Relaxed structures: Si0.8125Ge0.1875/Si0.4375Ge0.4375Sn0.125 on Si(110)

Each layer is strained to the substrate's lattice, and an alloy is one quasirandom cell.

Bulk Si0.4375Ge0.4375Sn0.125, strained in its (110) plane (14 Ge, 14 Si and 4 Sn atoms), relaxed in r2SCAN+rVV10:
32
Lattice="7.682 0 0 0 10.864 0 0 0 8.259" pbc="T T T"
Ge 1.922 4.162 0.945
Ge 1.951 9.573 0.909
Si 3.876 0.071 0.993
Ge 7.645 0.06 1.036
Si 5.766 4.057 0.99
Si 3.885 5.439 1.026
Si 7.642 5.404 1.001
Ge 5.727 9.465 1.054
Si 3.932 1.335 2.947
Ge 7.601 6.602 3.04
Si 5.737 8.011 2.951
Si 7.605 1.304 3.085
Sn 1.921 2.807 3.102
Ge 5.77 2.8 3.071
Si 3.931 6.592 3.082
Sn 1.947 8.146 3.066
Sn 5.83 9.284 5.114
Ge 0.011 0.156 5.166
Sn 3.808 0.187 5.192
Si 5.722 4.009 5.2
Si 3.885 5.449 5.172
Ge 7.645 5.414 5.204
Si 1.966 4.138 5.263
Ge 1.827 9.442 5.286
Ge 7.631 1.424 7.249
Ge 1.945 2.796 7.237
Si 5.739 2.834 7.247
Ge 3.825 6.716 7.243
Ge 0.015 6.722 7.294
Si 1.912 8.139 7.261
Ge 5.764 8.096 7.347
Si 3.893 1.464 7.37

A superlattice of the two layers (40 Ge, 80 Si and 8 Sn atoms), relaxed in r2SCAN:
128
Lattice="7.682 0 0 0 10.864 0 0 0 32.0293" pbc="T T T"
Si 0.001 0.023 0.922
Si 3.836 0.02 0.921
Si 5.768 4.096 0.932
Si 1.918 9.531 0.884
Si 1.909 4.086 1.025
Si 0.008 5.413 1.004
Si 3.826 5.407 0.955
Si 5.76 9.548 0.981
Ge 1.926 8.156 2.843
Ge 3.842 1.363 2.905
Si 7.679 1.368 2.871
Si 1.897 2.731 2.92
Si 5.781 2.748 2.871
Si 3.867 6.782 2.861
Si 7.653 6.797 2.894
Si 5.753 8.159 2.873
Si 7.669 0.027 4.805
Si 1.919 4.12 4.812
Si 5.761 4.089 4.823
Si 3.849 5.461 4.819
Si 7.673 5.462 4.841
Si 3.854 0.028 4.876
Ge 1.922 9.523 4.856
Ge 5.76 9.487 4.852
Si 3.872 1.364 6.795
Ge 7.652 1.36 6.78
Ge 1.946 2.761 6.779
Si 5.739 2.762 6.778
Si 0 6.781 6.798
Si 3.842 6.781 6.79
Si 1.917 8.135 6.802
Si 5.766 8.13 6.815
Si 1.921 4.107 8.743
Si 5.763 4.079 8.728
Si 3.849 5.437 8.737
Si 7.676 5.436 8.73
Si 1.923 9.522 8.697
Si 5.763 9.491 8.73
Si 3.852 10.859 8.708
Si 7.675 10.858 8.749
Si 1.897 2.75 10.649
Ge 1.925 8.138 10.643
Si 5.762 8.128 10.641
Si 0.003 1.368 10.673
Ge 3.841 1.372 10.672
Si 5.788 2.75 10.678
Si 3.868 6.767 10.677
Si 7.66 6.765 10.67
Si 3.853 0.023 12.643
Si 7.678 0.029 12.611
Si 1.923 4.094 12.568
Si 5.764 4.092 12.626
Si 0.003 5.446 12.629
Si 3.844 5.442 12.629
Ge 5.765 9.499 12.589
Ge 1.924 9.51 12.652
Ge 1.959 2.707 14.507
Si 5.761 8.129 14.533
Si 3.899 1.343 14.572
Ge 7.634 1.366 14.585
Si 5.733 2.765 14.574
Si 3.861 6.779 14.592
Si 7.67 6.798 14.57
Si 1.929 8.119 14.591
Ge 1.926 4.18 16.41
Si 3.895 0.035 16.524
Si 5.765 4.052 16.542
Si 7.632 5.428 16.473
Ge 5.726 9.396 16.546
Ge 1.958 9.558 16.493
Ge 7.634 0.01 16.621
Si 3.898 5.454 16.556
Si 3.925 1.351 18.452
Si 5.74 7.972 18.474
Si 7.614 1.3 18.637
Sn 1.915 2.815 18.576
Ge 5.778 2.776 18.614
Si 3.925 6.585 18.626
Ge 7.61 6.585 18.55
Sn 1.947 8.131 18.642
Sn 5.811 9.297 20.61
Ge 0.005 0.107 20.698
Sn 3.81 0.174 20.69
Si 5.726 4.01 20.731
Si 3.877 5.419 20.702
Ge 7.654 5.392 20.716
Si 1.964 4.111 20.77
Ge 1.84 9.475 20.831
Ge 7.629 1.407 22.762
Ge 1.944 2.77 22.752
Si 5.743 2.814 22.773
Ge 0.019 6.728 22.797
Ge 3.821 6.718 22.759
Si 1.915 8.137 22.778
Ge 5.762 8.088 22.841
Si 3.895 1.453 22.87
Ge 1.912 4.146 24.72
Ge 1.954 9.56 24.691
Ge 7.646 0.04 24.807
Si 3.875 0.06 24.756
Si 5.77 4.069 24.763
Si 3.872 5.42 24.791
Si 7.649 5.406 24.765
Ge 5.723 9.453 24.821
Si 3.928 1.336 26.707
Si 5.73 8.003 26.732
Ge 5.773 2.774 26.826
Si 3.923 6.598 26.834
Ge 7.602 6.618 26.799
Si 7.606 1.296 26.851
Sn 1.918 2.788 26.883
Sn 1.949 8.149 26.858
Ge 7.675 0.1 28.908
Sn 3.822 0.173 28.947
Si 5.721 4.006 28.949
Si 3.88 5.438 28.915
Ge 7.642 5.405 28.95
Sn 5.807 9.272 28.908
Si 1.959 4.141 29.04
Ge 1.84 9.488 29.051
Ge 7.647 1.397 30.974
Ge 1.926 2.823 31.042
Si 5.748 2.807 30.994
Ge 0.035 6.71 31.04
Ge 3.8 6.725 30.973
Si 1.902 8.159 31.008
Si 3.865 1.478 31.11
Ge 5.768 8.075 31.154
